Relaxed structures: P63/mmc NbSe2(0001) on R-3m Sb(0001)

13 cells of NbSe2(0001) on 9 of Sb(0001), with [52-70] along [1-210]; the film is strained by +3.9% and +3.9% in the plane and −2.6% along its normal. The learned potential PET-MAD placed the film on the substrate, for up to three pairs of terminations. DFT then relaxed up to 6 Å on each side of the interface, with the rest of the substrate held and the rest of the film rigid, and the same atoms of each slab alone.

The interface (26 Nb, 72 Sb and 52 Se atoms), relaxed in r2SCAN+rVV10:
150
Lattice="12.989 0 0 -6.4945 11.2488 0 0 0 38.4" pbc="T T F"
Sb 0.001 0.005 6.63
Sb 4.33 0.005 6.63
Sb 8.66 0.005 6.63
Sb -2.164 3.755 6.63
Sb 2.166 3.755 6.63
Sb 6.495 3.755 6.63
Sb -4.329 7.504 6.63
Sb 0.001 7.504 6.63
Sb 4.33 7.504 6.63
Sb 2.168 1.255 8.131
Sb 6.497 1.255 8.131
Sb 10.827 1.255 8.131
Sb 0.003 5.004 8.131
Sb 4.332 5.004 8.131
Sb 8.662 5.004 8.131
Sb -2.162 8.754 8.131
Sb 2.168 8.754 8.131
Sb 6.497 8.754 8.131
Sb 0.005 2.503 10.451
Sb 4.335 2.503 10.451
Sb 8.664 2.503 10.451
Sb -2.16 6.253 10.451
Sb 2.17 6.253 10.451
Sb 6.499 6.253 10.451
Sb -4.325 10.002 10.451
Sb 0.005 10.002 10.451
Sb 4.335 10.002 10.451
Sb 0 0 11.94
Sb 4.33 0 11.94
Sb 8.659 0 11.94
Sb -2.165 3.75 11.94
Sb 2.165 3.75 11.94
Sb 6.495 3.75 11.94
Sb -4.33 7.499 11.94
Sb 0 7.499 11.94
Sb 4.33 7.499 11.94
Sb 2.165 1.25 14.202
Sb 6.495 1.25 14.202
Sb 10.824 1.25 14.202
Sb 0 5 14.202
Sb 4.33 5 14.202
Sb 8.659 5 14.202
Sb -2.165 8.749 14.202
Sb 2.165 8.749 14.202
Sb 6.495 8.749 14.202
Sb -0.01 2.504 15.713
Sb 4.321 2.503 15.713
Sb 8.657 2.505 15.712
Sb -2.168 6.255 15.712
Sb 2.159 6.251 15.714
Sb 6.492 6.255 15.716
Sb -4.335 10.001 15.714
Sb -0.003 9.997 15.713
Sb 4.325 9.998 15.717
Sb -6.483 11.229 17.945
Sb -2.12 3.717 18.025
Sb 2.177 3.807 18.028
Sb 6.509 3.766 18.027
Sb -0.04 7.504 18.028
Sb 8.623 7.478 17.978
Sb 4.332 7.551 17.954
Sb -2.22 11.232 18.02
Sb 2.191 11.227 17.997
Sb 6.485 1.232 19.477
Sb 10.86 1.211 19.517
Sb 2.116 1.279 19.507
Sb 8.696 4.998 19.52
Sb 4.344 5.076 19.512
Sb -2.23 8.729 19.533
Sb 2.155 8.735 19.516
Sb 6.484 8.764 19.504
Sb -0.001 5.019 19.572
Se 0.523 3.177 22.424
Se -1.995 5.823 22.401
Se 1.537 6.674 22.414
Se -4.48 8.403 22.448
Se 6.024 10.996 22.445
Se 3.054 0.584 22.514
Se 9.983 2.376 22.471
Se 4.004 4.028 22.518
Se 7.456 4.947 22.507
Se 5.001 7.534 22.454
Se -0.931 9.297 22.476
Se 2.537 10.182 22.482
Se 6.518 1.5 22.588
Nb -1.466 3.814 24.047
Nb -0.47 7.226 24.042
Nb 10.541 0.348 24.103
Nb 1.008 1.183 24.095
Nb 8.036 2.962 24.136
Nb 1.975 4.659 24.068
Nb 5.476 5.543 24.124
Nb 9.024 6.391 24.078
Nb 3.011 8.118 24.086
Nb 6.507 8.98 24.098
Nb -2.967 9.805 24.103
Nb 0.556 10.694 24.135
Nb 4.492 2.044 24.157
Se 2.999 0.575 25.718
Se 6.527 1.484 25.739
Se 10.045 2.368 25.695
Se 0.509 3.207 25.673
Se 3.975 4.088 25.712
Se 7.497 4.974 25.71
Se -1.973 5.809 25.662
Se 1.511 6.677 25.669
Se 4.997 7.56 25.704
Se -4.489 8.386 25.691
Se -0.967 9.236 25.689
Se 2.555 10.141 25.709
Se 6.025 10.992 25.701
Se 4.968 0.004 28.72
Se 8.465 0.869 28.72
Se 11.962 1.734 28.72
Se 2.47 2.6 28.72
Se 5.967 3.465 28.72
Se 9.464 4.33 28.72
Se -0.028 5.196 28.72
Se 3.469 6.061 28.72
Se 6.966 6.926 28.72
Se -2.526 7.791 28.72
Se 0.971 8.657 28.72
Se 4.468 9.522 28.72
Se -5.024 10.387 28.72
Nb 10.466 0.293 30.317
Nb 0.974 1.158 30.317
Nb 4.471 2.024 30.317
Nb 7.968 2.889 30.317
Nb -1.524 3.754 30.317
Nb 1.973 4.62 30.317
Nb 5.47 5.485 30.317
Nb 8.967 6.35 30.317
Nb -0.525 7.215 30.317
Nb 2.972 8.081 30.317
Nb 6.469 8.946 30.317
Nb -3.023 9.811 30.317
Nb 0.474 10.677 30.317
Se 4.972 0 31.935
Se 8.469 0.866 31.935
Se 11.966 1.731 31.935
Se 2.474 2.596 31.935
Se 5.971 3.461 31.935
Se 9.468 4.327 31.935
Se -0.024 5.192 31.935
Se 3.473 6.057 31.935
Se 6.97 6.923 31.935
Se -2.522 7.788 31.935
Se 0.975 8.653 31.935
Se 4.472 9.518 31.935
Se -5.02 10.384 31.935

The strained slab of P63/mmc NbSe2(0001) alone (26 Nb and 52 Se atoms), relaxed in r2SCAN+rVV10:
78
Lattice="12.989 0 0 -6.4945 11.2488 0 0 0 22.4" pbc="T T F"
Se 3.017 0.622 6.465
Se 6.514 1.486 6.464
Se 10.009 2.352 6.463
Se 0.519 3.216 6.466
Se 4.013 4.082 6.463
Se 7.511 4.949 6.464
Se -1.979 5.812 6.463
Se 1.516 6.679 6.462
Se 5.015 7.544 6.465
Se -4.478 8.407 6.463
Se -0.982 9.274 6.465
Se 2.517 10.139 6.465
Se 6.012 11.004 6.461
Nb 10.518 0.335 8.096
Nb 1.021 1.194 8.096
Nb 4.523 2.066 8.096
Nb 8.018 2.931 8.096
Nb -1.476 3.795 8.096
Nb 2.023 4.664 8.096
Nb 5.516 5.523 8.096
Nb 9.019 6.389 8.095
Nb -0.475 7.254 8.096
Nb 3.021 8.118 8.096
Nb 6.521 8.99 8.096
Nb -2.977 9.851 8.096
Nb 0.524 10.716 8.096
Se 3.017 0.62 9.706
Se 6.514 1.484 9.706
Se 10.01 2.35 9.707
Se 0.519 3.214 9.704
Se 4.014 4.08 9.707
Se 7.511 4.947 9.706
Se -1.979 5.811 9.707
Se 1.517 6.677 9.708
Se 5.016 7.542 9.705
Se -4.478 8.405 9.707
Se -0.982 9.272 9.705
Se 2.518 10.137 9.705
Se 6.013 11.002 9.709
Se 5.019 0.047 12.644
Se 8.516 0.913 12.644
Se -0.976 1.778 12.644
Se 2.521 2.643 12.644
Se 6.018 3.509 12.644
Se 9.515 4.374 12.644
Se 0.024 5.239 12.644
Se 3.52 6.104 12.644
Se 7.018 6.97 12.644
Se -2.474 7.835 12.644
Se 1.023 8.7 12.644
Se 4.52 9.566 12.644
Se -4.972 10.431 12.644
Nb 10.517 0.337 14.242
Nb 1.025 1.202 14.242
Nb 4.522 2.067 14.242
Nb 8.019 2.933 14.242
Nb -1.472 3.798 14.242
Nb 2.024 4.663 14.242
Nb 5.521 5.528 14.242
Nb 9.019 6.394 14.242
Nb -0.473 7.259 14.242
Nb 3.024 8.124 14.242
Nb 6.521 8.99 14.242
Nb -2.971 9.855 14.242
Nb 0.526 10.72 14.242
Se 5.023 0.044 15.859
Se 8.52 0.909 15.859
Se -0.972 1.774 15.859
Se 2.525 2.64 15.859
Se 6.022 3.505 15.859
Se 9.52 4.37 15.859
Se 0.028 5.236 15.859
Se 3.525 6.101 15.859
Se 7.022 6.966 15.859
Se -2.47 7.831 15.859
Se 1.027 8.697 15.859
Se 4.524 9.562 15.859
Se -4.968 10.427 15.859
